Relaxed crystal structures

Na4AgF5 (Immm), relaxed in r2SCAN:
{"group": "Immm", "cell": {"a": 3.266, "b": 4.675, "c": 16.746}, "sites": [["Na", "4i", 0, 0, 0.2043], ["Na", "4i", 0, 0, 0.3977], ["Ag", "2a", 0, 0, 0], ["F", "2d", 0.5, 0, 0.5], ["F", "4j", 0.5, 0, 0.1116], ["F", "4j", 0.5, 0, 0.3012]]}

Na3HgF7 (Cm), relaxed in r2SCAN:
{"group": "Cm", "cell": {"a": 7.869, "b": 7.5, "c": 6.287, "beta": 124}, "sites": [["Na", "2a", 0, 0, 0], ["Na", "4b", -0.0019, 0.2649, 0.4594], ["Hg", "2a", 0.5261, 0, 0.98], ["F", "2a", -0.0666, 0, 0.2939], ["F", "2a", 0.3447, 0, 0.1327], ["F", "2a", 0.6502, 0, 0.7533], ["F", "4b", 0.1429, 0.2749, 0.221], ["F", "4b", 0.365, 0.2127, 0.724]]}

Na3HgF7 (P1), relaxed in r2SCAN:
{"group": "P1", "cell": {"a": 5.943, "b": 6.222, "c": 5.481, "alpha": 78.55, "beta": 107.26, "gamma": 99.12}, "sites": [["Hg", "1a", 0, 0, 0], ["Na", "1a", 0.5546, 0.8219, 0.2886], ["Na", "1a", 0.4535, 0.1919, 0.6821], ["Na", "1a", 0.1392, 0.6315, 0.5891], ["F", "1a", 0.1551, 0.2887, 0.822], ["F", "1a", 0.8621, 0.709, 0.1982], ["F", "1a", 0.7414, 0.1396, 0.0831], ["F", "1a", 0.2513, 0.8557, 0.899], ["F", "1a", 0.2574, -0.005, 0.3561], ["F", "1a", 0.7432, 0.9818, 0.6517], ["F", "1a", 0.4394, 0.5314, 0.5177]]}

Na3InF6 (P21/c), relaxed in r2SCAN:
{"group": "P2_1/c", "cell": {"a": 5.589, "b": 5.842, "c": 9.75, "beta": 123.49}, "sites": [["Na", "2a", 0, 0, 0], ["Na", "4e", 0.2183, 0.06, 0.7376], ["In", "2d", 0.5, 0, 0.5], ["F", "4e", 0.1388, 0.1805, 0.4443], ["F", "4e", 0.2405, 0.7091, 0.4157], ["F", "4e", 0.3984, 0.0743, 0.2644]]}

Na3GaF6 (P21/c), relaxed in r2SCAN:
{"group": "P2_1/c", "cell": {"a": 5.418, "b": 5.68, "c": 9.479, "beta": 124.32}, "sites": [["Na", "2a", 0, 0, 0], ["Na", "4e", 0.2254, 0.0612, 0.7449], ["Ga", "2d", 0.5, 0, 0.5], ["F", "4e", 0.1637, 0.1775, 0.4478], ["F", "4e", 0.2607, 0.7232, 0.428], ["F", "4e", 0.3928, 0.0547, 0.2745]]}

NaPbF3 (R3c), relaxed in r2SCAN:
{"group": "R3c", "cell": {"a": 6.106, "c": 14.682}, "sites": [["Na", "6a", 0, 0, 0], ["Pb", "6a", 0, 0, 0.2235], ["F", "18b", 0.0455, 0.2927, 0.1087]]}

NaPbF3 (Pnma), relaxed in r2SCAN:
{"group": "Pnma", "cell": {"a": 6.401, "b": 8.111, "c": 5.779}, "sites": [["Pb", "4c", 0.0743, 0.25, 0.9843], ["Na", "4b", 0, 0, 0.5], ["F", "4c", 0.4486, 0.25, 0.1424], ["F", "8d", 0.3237, 0.0535, 0.662]]}

NaPbF3 (Pna21), relaxed in r2SCAN:
{"group": "Pna2_1", "cell": {"a": 6.351, "b": 5.789, "c": 8.314}, "sites": [["Pb", "4a", 0.0755, 0.9891, 0.27], ["Na", "4a", 0.0007, 0.5021, 0.0029], ["F", "4a", 0.4494, 0.1305, 0.2501], ["F", "4a", 0.338, 0.6508, 0.0258], ["F", "4a", 0.3049, 0.6831, 0.4283]]}

Na2HgF6 (Pnnm), relaxed in r2SCAN:
{"group": "Pnnm", "cell": {"a": 5.166, "b": 5.854, "c": 9.423}, "sites": [["Na", "4e", 0, 0, 0.1886], ["Hg", "2c", 0, 0.5, 0], ["F", "4g", 0.2005, 0.1925, 0], ["F", "8h", 0.2161, 0.6568, 0.1585]]}

Na2HgF6 (Pnnm), relaxed in r2SCAN:
{"group": "Pnnm", "cell": {"a": 5.06, "b": 5.062, "c": 10.323}, "sites": [["Na", "4e", 0, 0, 0.3346], ["Hg", "2a", 0, 0, 0], ["F", "4g", 0.2608, 0.3165, 0], ["F", "8h", 0.211, 0.8372, 0.1533]]}

Na2HgF6 (P21/c), no spin, relaxed in r2SCAN:
{"group": "P2_1/n", "cell": {"a": 4.144, "b": 5.312, "c": 11.652, "beta": 98.03}, "sites": [["Hg", "2a", 0, 0, 0], ["Na", "4e", 0.4578, 0.4434, 0.1878], ["F", "4e", 0.3539, 0.246, 0.0069], ["F", "4e", 0.215, 0.8214, 0.1376], ["F", "4e", 0.9311, 0.2541, 0.1736]]}

Na5Zr2F13 (C2/m), relaxed in r2SCAN:
{"group": "C2/m", "cell": {"a": 11.559, "b": 5.485, "c": 8.403, "beta": 97.22}, "sites": [["Na", "2a", 0, 0, 0], ["Na", "4i", 0.1642, 0, 0.4278], ["Na", "4i", 0.2778, 0, 0.8454], ["Zr", "4i", 0.4266, 0, 0.255], ["F", "2d", 0, 0.5, 0.5], ["F", "8j", 0.0623, 0.261, 0.249], ["F", "8j", 0.134, 0.2729, 0.9312], ["F", "8j", 0.1821, 0.2616, 0.6431]]}
